Relaxed crystal structures

Sc2Se2S (Fddd), relaxed in r2SCAN:
{"group": "Fddd", "origin": 2, "cell": {"a": 10.441, "b": 7.768, "c": 22.894}, "sites": [["Sc", "16g", 0.125, 0.125, 0.0437], ["Sc", "16g", 0.125, 0.125, 0.3765], ["S", "16f", 0.125, 0.3523, 0.125], ["Se", "32h", 0.1308, 0.3819, 0.4566]]}

Sc4SeS5 (Cm), relaxed in r2SCAN:
{"group": "Cm", "cell": {"a": 6.474, "b": 11.114, "c": 6.458, "beta": 110.56}, "sites": [["Sc", "2a", 0, 0, 0], ["Sc", "2a", 0.4894, 0, 0.511], ["Sc", "4b", -0.0042, 0.3309, 0.0081], ["S", "4b", 0.25, 0.1612, 0.2441], ["S", "4b", 0.7399, 0.162, 0.7706], ["S", "2a", 0.2604, 0, 0.7661], ["Se", "2a", 0.7529, 0, 0.2712]]}
